Relaxed crystal structures

Os3Ge4As3 (Im-3m), relaxed in r2SCAN+rVV10:
{"group": "Im-3m", "cell": {"a": 8.687}, "sites": [["Os", "12e", 0.3446, 0, 0], ["As", "12d", 0.25, 0, 0.5], ["Ge", "16f", 0.165, 0.165, 0.165]]}

OsIrGeAs3 (Pm), relaxed in r2SCAN+rVV10:
{"group": "Pm", "cell": {"a": 5.467, "b": 2.988, "c": 6.221, "beta": 89.32}, "sites": [["Os", "1a", 0, 0, 0], ["Ir", "1b", 0.507, 0.5, 0.5053], ["Ge", "1a", 0.1717, 0, 0.3625], ["As", "1a", 0.8401, 0, 0.6326], ["As", "1b", 0.3308, 0.5, 0.8711], ["As", "1b", 0.6742, 0.5, 0.1357]]}

Ga2GeAs2 (R3m), relaxed in r2SCAN+rVV10:
{"group": "R3m", "cell": {"a": 3.994, "c": 48.984}, "sites": [["Ga", "3a", 0, 0, 0], ["Ga", "3a", 0, 0, 0.2001], ["Ge", "3a", 0, 0, 0.4001], ["Ga", "3a", 0, 0, 0.6], ["Ga", "3a", 0, 0, 0.8002], ["Ge", "3a", 0, 0, 0.0502], ["As", "3a", 0, 0, 0.2499], ["As", "3a", 0, 0, 0.4502], ["As", "3a", 0, 0, 0.6497], ["As", "3a", 0, 0, 0.85]]}

GaGeAs (P3m1), relaxed in r2SCAN+rVV10:
{"group": "P3m1", "cell": {"a": 3.995, "c": 9.808}, "sites": [["Ga", "1a", 0, 0, 0], ["Ge", "1a", 0, 0, 0.2502], ["Ge", "1b", "1/3", "2/3", 0.333], ["As", "1b", "1/3", "2/3", 0.5827], ["Ga", "1c", "2/3", "1/3", 0.6665], ["As", "1c", "2/3", "1/3", 0.9143]]}

GaGe2As (R3m), relaxed in r2SCAN+rVV10:
{"group": "R3m", "cell": {"a": 3.999, "c": 39.185}, "sites": [["Ga", "3a", 0, 0, 0], ["Ga", "3a", 0, 0, 0.25], ["Ge", "3a", 0, 0, 0.0625], ["Ge", "3a", 0, 0, 0.4998], ["Ge", "3a", 0, 0, 0.7501], ["Ge", "3a", 0, 0, 0.8126], ["As", "3a", 0, 0, 0.3118], ["As", "3a", 0, 0, 0.5622]]}

GaAlGe4As2 (R3m), relaxed in r2SCAN+rVV10:
{"group": "R3m", "cell": {"a": 4.003, "c": 39.238}, "sites": [["Ga", "3a", 0, 0, 0], ["Al", "3a", 0, 0, 0.2497], ["Ge", "3a", 0, 0, 0.0624], ["Ge", "3a", 0, 0, 0.4995], ["Ge", "3a", 0, 0, 0.7499], ["Ge", "3a", 0, 0, 0.8124], ["As", "3a", 0, 0, 0.3116], ["As", "3a", 0, 0, 0.562]]}

GaGeAs (P3m1), relaxed in r2SCAN+rVV10:
{"group": "P3m1", "cell": {"a": 3.998, "c": 19.58}, "sites": [["Ga", "1a", 0, 0, 0], ["Ge", "1a", 0, 0, 0.1253], ["Ge", "1b", "1/3", "2/3", 0.1672], ["Ge", "1b", "1/3", "2/3", 0.2924], ["Ge", "1c", "2/3", "1/3", 0.3335], ["As", "1c", "2/3", "1/3", 0.4587], ["Ga", "1a", 0, 0, 0.5007], ["As", "1a", 0, 0, 0.6248], ["Ga", "1b", "1/3", "2/3", 0.6671], ["As", "1b", "1/3", "2/3", 0.7912], ["Ga", "1c", "2/3", "1/3", 0.8333], ["As", "1c", "2/3", "1/3", 0.9574]]}

GaGeAs (Pmn21), relaxed in r2SCAN+rVV10:
{"group": "Pmn2_1", "cell": {"a": 3.995, "b": 11.997, "c": 5.656}, "sites": [["Ge", "2a", 0, 0.0809, 0], ["Ge", "2a", 0, 0.9148, 0.7496], ["Ga", "2a", 0, 0.4165, 0.0213], ["Ga", "2a", 0, 0.7526, 0.0101], ["As", "2a", 0, 0.2519, 0.7631], ["As", "2a", 0, 0.5824, 0.7704]]}
